Relaxed structures from a DFT study of the ligand transfer F* + TiCl4 → Cl* + TiFCl3, which hands Cl to a top Ga atom (originally bonded to 3 F and 2 O) on fluorinated β-Ga2O3(010), with 11.6 F per nm²

They can include metastable forms and reference structures, such as a clean host or a free molecule. Learned potentials proposed many of the starting structures, and made any amorphous part.

A slab (Cl4F32Ga48O56Ti), relaxed in r2SCAN+rVV10 with the first 48 atoms held:
141
Lattice="11.595 0 0 -2.9132 11.8541 0 0 0 27.5" pbc="T T F"
F 0.421 1.846 6.002
F 6.207 1.847 6.006
F 2.45 10.017 6.001
F 8.243 10.016 6
F 1.438 5.93 6.186
F 7.235 5.929 6.186
F 4.337 5.929 6.371
F 10.134 5.93 6.371
Ga 0.072 5.023 7.224
Ga 5.868 5.022 7.224
Ga 2.802 6.839 7.224
Ga 8.6 6.838 7.224
F 1.545 0.019 7.572
F 7.342 0.02 7.572
Ga 1.18 1.976 7.566
Ga 6.975 1.976 7.567
O 1.456 3.825 7.609
F 4.438 3.794 7.647
O 7.253 3.825 7.608
F 10.237 3.793 7.646
O 1.418 8.035 7.608
O 7.216 8.034 7.609
F -1.565 8.067 7.646
F 4.232 8.066 7.645
Ga 1.692 9.885 7.566
Ga 7.489 9.884 7.566
F 1.327 11.842 7.574
F 7.126 11.844 7.573
O 0.003 5.939 8.832
O 2.871 5.923 8.832
O 5.801 5.938 8.832
O 8.669 5.922 8.832
O 2.711 2.022 8.922
O 8.508 2.022 8.923
Ga 2.882 4.02 8.894
Ga 8.68 4.019 8.893
Ga -0.009 7.841 8.893
Ga 5.79 7.84 8.894
O 0.161 9.838 8.921
O 5.959 9.839 8.92
Ga 4.268 1.071 9.055
Ga 10.066 1.071 9.054
O 0.104 1.823 9.086
O 5.9 1.823 9.087
O 2.77 10.037 9.085
O 8.567 10.038 9.085
Ga -1.396 10.79 9.053
Ga 4.402 10.79 9.053
Ga -0.035 4.845 10.316
Ga 5.764 4.849 10.323
Ga 2.906 7.016 10.317
Ga 8.712 7.011 10.321
O 4.158 3.97 10.375
O 9.955 3.967 10.373
O -1.283 7.901 10.373
O 4.516 7.888 10.375
O 1.541 3.848 10.469
O 7.333 3.843 10.47
O 1.338 8.023 10.47
O 7.135 8.006 10.467
O 4.267 0.076 10.609
O 10.065 0.059 10.587
Ga 1.344 1.859 10.562
Ga 7.131 1.853 10.566
Ga 1.531 10.018 10.566
Ga 7.331 10.001 10.56
O -1.39 11.803 10.583
O 4.41 11.798 10.585
O 0.057 5.884 11.844
Ga 2.99 4.078 11.891
Ga 8.774 4.07 11.887
O 5.858 5.853 11.875
O 2.806 5.996 11.859
O 8.605 5.983 11.858
Ga -0.106 7.801 11.89
Ga 5.699 7.771 11.886
O 2.794 2.083 11.999
O 8.589 2.081 11.982
O 0.088 9.791 11.989
O 5.888 9.768 11.98
Ga 10.163 1.08 12.129
O 0.173 1.96 12.079
O 5.968 1.956 12.093
O 2.695 9.924 12.088
O 8.508 9.891 12.073
Ga -1.489 10.781 12.123
Ga 4.317 10.772 12.123
Ga 4.364 1.071 12.185
O 4.18 4.131 13.403
O 10.01 4.112 13.364
Ga 5.833 4.832 13.409
Ga 0.035 4.877 13.37
Ga 2.82 7.032 13.373
Ga 8.617 6.985 13.394
O -1.348 7.741 13.367
O 4.464 7.748 13.358
O 1.587 3.924 13.493
O 7.407 3.904 13.538
O 7.066 7.943 13.522
O 1.256 7.957 13.518
O 1.464 0.012 13.614
Ga 1.457 1.909 13.559
Ga 7.256 1.895 13.563
Ga 7.234 9.939 13.552
Ga 1.437 9.981 13.589
O 4.382 11.847 13.613
O 7.227 11.84 13.616
O 4.336 0.033 13.722
F -0.097 2.142 14.803
F 5.743 2.123 14.82
O 8.688 2.1 14.84
O 0.001 9.745 14.844
F 3.009 9.666 14.766
F 8.787 9.707 14.807
O 2.874 2.15 14.868
Ga 8.937 3.949 14.882
Ga 2.999 4.01 14.88
F 0.103 5.944 14.858
F 5.922 5.943 14.873
F 8.598 5.916 14.884
F 2.837 5.968 14.881
Ga -0.263 7.904 14.876
Ga 5.541 7.886 14.875
O 5.828 9.728 14.858
Ga 10.072 0.903 15.223
Ga -1.389 10.941 15.214
Ga 4.45 10.921 15.218
Ga 4.275 0.98 15.364
F 3.004 11.751 16.084
F 8.672 11.852 16.076
F 4.3 4.156 16.252
F -0.1 11.843 16.265
F 5.835 11.84 16.263
F 9.67 4.093 16.462
F -0.959 7.739 16.469
F 4.797 7.719 16.451
Cl 1.608 4.203 16.927
Cl 4.628 1.752 17.722
Ti 3.573 3.762 18.068
Cl 4.772 5.35 18.902
Cl 2.491 3.094 19.845

A slab (Cl4F32Ga48O56Ti), relaxed in r2SCAN+rVV10 with the first 48 atoms held:
141
Lattice="11.595 0 0 -2.9132 11.8541 0 0 0 27.5" pbc="T T F"
F 0.421 1.846 6.002
F 6.207 1.847 6.006
F 2.45 10.017 6.001
F 8.243 10.016 6
F 1.438 5.93 6.186
F 7.235 5.929 6.186
F 4.337 5.929 6.371
F 10.134 5.93 6.371
Ga 0.072 5.023 7.224
Ga 5.868 5.022 7.224
Ga 2.802 6.839 7.224
Ga 8.6 6.838 7.224
F 1.545 0.019 7.572
F 7.342 0.02 7.572
Ga 1.18 1.976 7.566
Ga 6.975 1.976 7.567
O 1.456 3.825 7.609
F 4.438 3.794 7.647
O 7.253 3.825 7.608
F 10.237 3.793 7.646
O 1.418 8.035 7.608
O 7.216 8.034 7.609
F -1.565 8.067 7.646
F 4.232 8.066 7.645
Ga 1.692 9.885 7.566
Ga 7.489 9.884 7.566
F 1.327 11.842 7.574
F 7.126 11.844 7.573
O 0.003 5.939 8.832
O 2.871 5.923 8.832
O 5.801 5.938 8.832
O 8.669 5.922 8.832
O 2.711 2.022 8.922
O 8.508 2.022 8.923
Ga 2.882 4.02 8.894
Ga 8.68 4.019 8.893
Ga -0.009 7.841 8.893
Ga 5.79 7.84 8.894
O 0.161 9.838 8.921
O 5.959 9.839 8.92
Ga 4.268 1.071 9.055
Ga 10.066 1.071 9.054
O 0.104 1.823 9.086
O 5.9 1.823 9.087
O 2.77 10.037 9.085
O 8.567 10.038 9.085
Ga -1.396 10.79 9.053
Ga 4.402 10.79 9.053
Ga -0.036 4.85 10.321
Ga 5.767 4.842 10.311
Ga 2.907 7.015 10.321
Ga 8.71 7.01 10.323
O 4.162 3.964 10.361
O 9.956 3.969 10.372
O -1.281 7.894 10.376
O 4.511 7.895 10.373
O 1.54 3.846 10.465
O 7.334 3.84 10.472
O 1.341 8.024 10.475
O 7.134 8.01 10.466
O 4.265 0.079 10.615
O 10.066 0.058 10.586
Ga 1.343 1.852 10.561
Ga 7.132 1.851 10.57
Ga 1.531 10.021 10.571
Ga 7.33 10.001 10.558
O -1.391 11.799 10.584
O 4.412 11.797 10.585
O 5.863 5.868 11.846
Ga 2.984 4.071 11.86
Ga 8.785 4.066 11.892
O 0.07 5.88 11.854
O 2.816 5.988 11.864
O 8.604 5.982 11.86
Ga -0.102 7.797 11.895
Ga 5.689 7.779 11.884
O 2.792 2.079 12.005
O 8.591 2.079 11.984
O 0.088 9.787 11.995
O 5.882 9.769 11.983
Ga 10.163 1.08 12.128
O 5.972 1.945 12.097
O 0.172 1.964 12.074
O 2.687 9.945 12.1
O 8.504 9.891 12.075
Ga -1.489 10.777 12.123
Ga 4.315 10.783 12.131
Ga 4.365 1.065 12.201
O 4.242 4.094 13.326
O 10.022 4.112 13.362
Ga 5.878 4.842 13.364
Ga 0.046 4.875 13.389
Ga 2.814 7.006 13.393
Ga 8.617 6.985 13.397
O -1.344 7.728 13.368
O 4.45 7.739 13.362
O 1.61 3.927 13.494
O 7.43 3.903 13.522
O 1.265 7.95 13.529
O 7.062 7.94 13.522
O 1.457 0.009 13.612
O 7.295 0.002 13.622
Ga 1.442 1.907 13.561
Ga 7.251 1.902 13.577
Ga 7.227 9.945 13.55
Ga 1.437 9.99 13.606
O 7.22 11.846 13.617
O 4.321 0.051 13.757
F -0.098 2.138 14.791
F 5.721 2.144 14.822
Ga 3.121 3.969 14.783
F 5.878 5.936 14.83
O -0.006 9.735 14.84
F 3.005 9.67 14.774
F 8.775 9.695 14.803
O 8.677 2.112 14.863
O 2.829 2.165 14.906
Ga 8.96 3.953 14.901
F 0.136 5.944 14.875
F 2.817 5.882 14.891
F 8.592 5.907 14.886
Ga -0.263 7.895 14.881
Ga 5.544 7.892 14.867
O 5.82 9.732 14.851
Ga 10.066 0.91 15.228
Ga -1.409 10.926 15.209
Ga 4.45 10.929 15.23
Ga 4.252 0.992 15.418
F 3.028 11.758 16.098
F 8.652 11.847 16.068
F 4.188 4.172 16.28
F -0.152 11.82 16.264
F 5.841 11.841 16.267
F 9.933 4.084 16.352
F -1.014 7.737 16.449
F 4.831 7.699 16.452
Cl 7.033 4.541 17.285
Cl 4.438 1.716 17.671
Ti 5.082 3.961 18.093
Cl 3.83 5.619 18.74
Cl 5.708 3.286 20.079

A slab (Cl4F32Ga48O56Ti), relaxed in r2SCAN+rVV10 with the first 48 atoms held:
141
Lattice="11.595 0 0 -2.9132 11.8541 0 0 0 27.5" pbc="T T F"
F 0.421 1.846 6.002
F 6.207 1.847 6.006
F 2.45 10.017 6.001
F 8.243 10.016 6
F 1.438 5.93 6.186
F 7.235 5.929 6.186
F 4.337 5.929 6.371
F 10.134 5.93 6.371
Ga 0.072 5.023 7.224
Ga 5.868 5.022 7.224
Ga 2.802 6.839 7.224
Ga 8.6 6.838 7.224
F 1.545 0.019 7.572
F 7.342 0.02 7.572
Ga 1.18 1.976 7.566
Ga 6.975 1.976 7.567
O 1.456 3.825 7.609
F 4.438 3.794 7.647
O 7.253 3.825 7.608
F 10.237 3.793 7.646
O 1.418 8.035 7.608
O 7.216 8.034 7.609
F -1.565 8.067 7.646
F 4.232 8.066 7.645
Ga 1.692 9.885 7.566
Ga 7.489 9.884 7.566
F 1.327 11.842 7.574
F 7.126 11.844 7.573
O 0.003 5.939 8.832
O 2.871 5.923 8.832
O 5.801 5.938 8.832
O 8.669 5.922 8.832
O 2.711 2.022 8.922
O 8.508 2.022 8.923
Ga 2.882 4.02 8.894
Ga 8.68 4.019 8.893
Ga -0.009 7.841 8.893
Ga 5.79 7.84 8.894
O 0.161 9.838 8.921
O 5.959 9.839 8.92
Ga 4.268 1.071 9.055
Ga 10.066 1.071 9.054
O 0.104 1.823 9.086
O 5.9 1.823 9.087
O 2.77 10.037 9.085
O 8.567 10.038 9.085
Ga -1.396 10.79 9.053
Ga 4.402 10.79 9.053
Ga -0.035 4.845 10.316
Ga 5.764 4.849 10.323
Ga 2.906 7.016 10.317
Ga 8.712 7.011 10.321
O 4.158 3.97 10.376
O 9.954 3.967 10.373
O -1.284 7.901 10.373
O 4.516 7.888 10.375
O 1.54 3.848 10.47
O 7.333 3.844 10.47
O 1.338 8.023 10.47
O 7.135 8.006 10.467
O 4.267 0.076 10.609
O 10.064 0.059 10.587
Ga 1.344 1.858 10.562
Ga 7.131 1.853 10.566
Ga 1.53 10.017 10.566
Ga 7.33 10.001 10.559
O -1.39 11.802 10.583
O 4.41 11.797 10.585
O 0.057 5.884 11.845
Ga 2.99 4.079 11.89
Ga 8.773 4.07 11.887
O 5.858 5.854 11.875
O 2.805 5.996 11.859
O 8.605 5.983 11.858
Ga -0.107 7.8 11.891
Ga 5.698 7.77 11.886
O 2.793 2.083 11.999
O 8.588 2.081 11.981
O 0.087 9.791 11.99
O 5.888 9.768 11.98
Ga 10.162 1.08 12.128
O 0.172 1.96 12.078
O 5.968 1.956 12.092
O 2.694 9.923 12.088
O 8.507 9.891 12.073
Ga -1.489 10.781 12.123
Ga 4.316 10.771 12.123
Ga 4.363 1.071 12.184
O 4.179 4.132 13.403
O 10.009 4.111 13.363
Ga 5.833 4.832 13.409
Ga 0.034 4.876 13.371
Ga 2.82 7.032 13.374
Ga 8.617 6.985 13.394
O -1.349 7.742 13.367
O 4.464 7.747 13.359
O 1.586 3.924 13.494
O 7.407 3.904 13.537
O 7.066 7.943 13.522
O 1.256 7.957 13.518
O 1.464 0.012 13.614
Ga 1.457 1.908 13.559
Ga 7.256 1.894 13.563
Ga 7.233 9.939 13.552
Ga 1.437 9.981 13.589
O 4.381 11.847 13.613
O 7.226 11.84 13.615
O 4.336 0.033 13.721
F -0.098 2.141 14.803
F 5.742 2.123 14.819
O 8.687 2.1 14.84
O 0.001 9.746 14.845
F 3.009 9.665 14.765
F 8.787 9.707 14.808
O 2.874 2.149 14.868
Ga 8.936 3.949 14.881
Ga 2.998 4.01 14.88
F 0.101 5.944 14.858
F 5.922 5.942 14.873
F 8.597 5.915 14.883
F 2.834 5.967 14.882
Ga -0.263 7.904 14.876
Ga 5.541 7.886 14.876
O 5.827 9.728 14.858
Ga 10.071 0.904 15.223
Ga -1.39 10.941 15.215
Ga 4.449 10.921 15.218
Ga 4.275 0.979 15.364
F 11.585 -0.001 16.076
F 3.002 11.751 16.082
F 4.293 4.159 16.257
F -0.101 11.844 16.266
F 5.833 11.842 16.262
F 9.671 4.093 16.46
F -0.958 7.739 16.469
F 4.798 7.719 16.452
Cl 1.599 4.197 16.925
Cl 4.633 1.754 17.719
Ti 3.56 3.755 18.069
Cl 4.739 5.351 18.916
Cl 2.478 3.066 19.837

A slab (Cl4F32Ga48O56Ti), relaxed in r2SCAN+rVV10 with the first 48 atoms held:
141
Lattice="11.595 0 0 -2.9132 11.8541 0 0 0 27.5" pbc="T T F"
F 0.421 1.846 6.002
F 6.207 1.847 6.006
F 2.45 10.017 6.001
F 8.243 10.016 6
F 1.438 5.93 6.186
F 7.235 5.929 6.186
F 4.337 5.929 6.371
F 10.134 5.93 6.371
Ga 0.072 5.023 7.224
Ga 5.868 5.022 7.224
Ga 2.802 6.839 7.224
Ga 8.6 6.838 7.224
F 1.545 0.019 7.572
F 7.342 0.02 7.572
Ga 1.18 1.976 7.566
Ga 6.975 1.976 7.567
O 1.456 3.825 7.609
F 4.438 3.794 7.647
O 7.253 3.825 7.608
F 10.237 3.793 7.646
O 1.418 8.035 7.608
O 7.216 8.034 7.609
F -1.565 8.067 7.646
F 4.232 8.066 7.645
Ga 1.692 9.885 7.566
Ga 7.489 9.884 7.566
F 1.327 11.842 7.574
F 7.126 11.844 7.573
O 0.003 5.939 8.832
O 2.871 5.923 8.832
O 5.801 5.938 8.832
O 8.669 5.922 8.832
O 2.711 2.022 8.922
O 8.508 2.022 8.923
Ga 2.882 4.02 8.894
Ga 8.68 4.019 8.893
Ga -0.009 7.841 8.893
Ga 5.79 7.84 8.894
O 0.161 9.838 8.921
O 5.959 9.839 8.92
Ga 4.268 1.071 9.055
Ga 10.066 1.071 9.054
O 0.104 1.823 9.086
O 5.9 1.823 9.087
O 2.77 10.037 9.085
O 8.567 10.038 9.085
Ga -1.396 10.79 9.053
Ga 4.402 10.79 9.053
Ga -0.036 4.85 10.321
Ga 5.767 4.842 10.311
Ga 2.906 7.015 10.321
Ga 8.71 7.01 10.323
O 4.162 3.963 10.361
O 9.956 3.969 10.372
O -1.281 7.894 10.376
O 4.511 7.895 10.372
O 1.54 3.846 10.465
O 7.334 3.84 10.472
O 1.341 8.023 10.475
O 7.134 8.01 10.466
O 4.265 0.079 10.615
O 10.066 0.058 10.586
Ga 1.343 1.852 10.562
Ga 7.132 1.851 10.57
Ga 1.531 10.021 10.571
Ga 7.33 10.002 10.558
O -1.391 11.799 10.584
O 4.412 11.797 10.585
O 5.863 5.869 11.847
Ga 2.984 4.071 11.859
Ga 8.785 4.066 11.892
O 0.07 5.88 11.854
O 2.816 5.988 11.863
O 8.604 5.982 11.86
Ga -0.102 7.796 11.895
Ga 5.689 7.78 11.883
O 2.792 2.079 12.005
O 8.591 2.079 11.984
O 0.088 9.787 11.994
O 5.882 9.769 11.983
Ga 10.162 1.08 12.128
O 5.972 1.945 12.097
O 0.171 1.964 12.074
O 2.687 9.945 12.1
O 8.504 9.891 12.075
Ga -1.489 10.777 12.123
Ga 4.314 10.783 12.131
Ga 4.365 1.065 12.2
O 4.242 4.094 13.327
O 10.022 4.113 13.36
Ga 5.878 4.842 13.364
Ga 0.046 4.875 13.389
Ga 2.813 7.007 13.393
Ga 8.617 6.985 13.397
O -1.344 7.728 13.368
O 4.45 7.739 13.362
O 1.61 3.927 13.494
O 7.429 3.904 13.522
O 1.264 7.95 13.53
O 7.062 7.94 13.521
O 1.457 0.009 13.612
O 7.295 0.002 13.622
Ga 1.442 1.907 13.56
Ga 7.25 1.901 13.578
Ga 7.226 9.945 13.55
Ga 1.437 9.99 13.606
O 7.219 11.846 13.617
O 4.32 0.051 13.757
F -0.099 2.137 14.79
F 5.722 2.143 14.823
Ga 3.12 3.97 14.782
F 5.879 5.937 14.831
O -0.007 9.736 14.839
F 3.004 9.669 14.773
F 8.774 9.695 14.803
O 8.676 2.113 14.864
O 2.828 2.165 14.906
Ga 8.96 3.953 14.899
F 0.136 5.944 14.876
F 2.817 5.882 14.891
F 8.591 5.907 14.886
Ga -0.263 7.895 14.881
Ga 5.543 7.893 14.867
O 5.819 9.732 14.851
Ga 10.066 0.91 15.229
Ga -1.409 10.926 15.209
Ga 4.449 10.929 15.23
Ga 4.251 0.991 15.418
F 3.027 11.757 16.098
F 8.65 11.846 16.068
F 9.937 4.086 16.347
F 4.184 4.173 16.28
F -0.153 11.82 16.264
F 5.841 11.84 16.267
F -1.012 7.738 16.45
F 4.828 7.699 16.451
Cl 7.028 4.542 17.289
Cl 4.435 1.715 17.67
Ti 5.075 3.962 18.095
Cl 3.823 5.618 18.741
Cl 5.7 3.287 20.081

A slab (ClF31Ga48O56), relaxed in r2SCAN+rVV10 with the first 48 atoms held:
136
Lattice="11.595 0 0 -2.9132 11.8541 0 0 0 27.5" pbc="T T F"
F 0.421 1.846 6.002
F 6.207 1.847 6.006
F 2.45 10.017 6.001
F 8.243 10.016 6
F 1.438 5.93 6.186
F 7.235 5.929 6.186
F 4.337 5.929 6.371
F 10.134 5.93 6.371
Ga 0.072 5.023 7.224
Ga 5.868 5.022 7.224
Ga 2.802 6.839 7.224
Ga 8.6 6.838 7.224
F 1.545 0.019 7.572
F 7.342 0.02 7.572
Ga 1.18 1.976 7.566
Ga 6.975 1.976 7.567
O 1.456 3.825 7.609
F 4.438 3.794 7.647
O 7.253 3.825 7.608
F 10.237 3.793 7.646
O 1.418 8.035 7.608
O 7.216 8.034 7.609
F -1.565 8.067 7.646
F 4.232 8.066 7.645
Ga 1.692 9.885 7.566
Ga 7.489 9.884 7.566
F 1.327 11.842 7.574
F 7.126 11.844 7.573
O 0.003 5.939 8.832
O 2.871 5.923 8.832
O 5.801 5.938 8.832
O 8.669 5.922 8.832
O 2.711 2.022 8.922
O 8.508 2.022 8.923
Ga 2.882 4.02 8.894
Ga 8.68 4.019 8.893
Ga -0.009 7.841 8.893
Ga 5.79 7.84 8.894
O 0.161 9.838 8.921
O 5.959 9.839 8.92
Ga 4.268 1.071 9.055
Ga 10.066 1.071 9.054
O 0.104 1.823 9.086
O 5.9 1.823 9.087
O 2.77 10.037 9.085
O 8.567 10.038 9.085
Ga -1.396 10.79 9.053
Ga 4.402 10.79 9.053
Ga 5.764 4.848 10.322
Ga -0.036 4.851 10.323
Ga 2.907 7.013 10.322
Ga 8.707 7.01 10.323
O 4.157 3.971 10.375
O 9.956 3.968 10.373
O -1.285 7.893 10.373
O 4.514 7.891 10.374
O 7.334 3.844 10.472
O 1.538 3.851 10.469
O 1.337 8.017 10.471
O 7.133 8.011 10.469
O 4.262 0.066 10.595
O 10.063 0.058 10.585
Ga 1.343 1.86 10.558
Ga 7.139 1.852 10.563
Ga 1.533 10.009 10.563
Ga 7.329 10.001 10.559
O -1.392 11.802 10.585
O 4.409 11.793 10.594
Ga 2.983 4.081 11.891
Ga 8.784 4.069 11.891
O 0.063 5.878 11.861
O 5.863 5.866 11.865
O 2.808 5.995 11.866
O 8.608 5.983 11.861
Ga -0.112 7.792 11.891
Ga 5.688 7.78 11.89
O 2.79 2.086 11.989
O 8.588 2.08 11.985
O 0.084 9.781 11.985
O 5.882 9.774 11.988
Ga 4.361 1.08 12.147
Ga 10.16 1.08 12.125
O 5.974 1.943 12.084
O 0.166 1.968 12.072
O 2.697 9.917 12.084
O 8.506 9.892 12.072
Ga -1.488 10.781 12.125
Ga 4.31 10.78 12.146
O 4.221 4.113 13.367
O 10.021 4.113 13.367
Ga 0.054 4.874 13.397
Ga 5.858 4.852 13.398
Ga 2.814 7.008 13.398
Ga 8.618 6.987 13.398
O -1.35 7.748 13.367
O 4.451 7.747 13.367
Ga 1.435 1.92 13.55
O 1.612 3.925 13.52
O 7.413 3.902 13.534
O 7.06 7.936 13.52
O 1.259 7.958 13.534
Ga 7.236 9.94 13.549
O 1.454 0.015 13.613
Ga 7.242 1.901 13.571
Ga 1.429 9.959 13.571
O 7.218 11.846 13.613
O 4.315 0.011 13.658
O 4.356 11.849 13.658
F 5.671 2.121 14.779
O 8.671 2.1 14.849
F -0.107 2.157 14.801
F 3.001 9.74 14.779
F 8.779 9.703 14.802
O 0.001 9.761 14.85
O 2.83 2.136 14.856
Ga 8.944 3.948 14.885
Ga 3.136 3.979 14.88
F 2.783 5.925 14.883
F 5.889 5.935 14.883
F 8.581 5.908 14.88
F 0.09 5.952 14.88
Ga -0.273 7.913 14.885
Ga 5.537 7.882 14.88
O 5.841 9.725 14.856
Ga 10.08 0.919 15.22
Ga -1.409 10.941 15.219
Ga 4.177 0.942 15.261
Ga 4.494 10.919 15.26
F 11.588 0.003 16.068
F 2.762 0.029 16.281
F 5.906 11.832 16.281
F 3.925 4.082 16.433
F 9.709 4.086 16.446
F -1.041 7.775 16.445
F 4.749 7.777 16.434
Cl 5.791 0.004 16.692
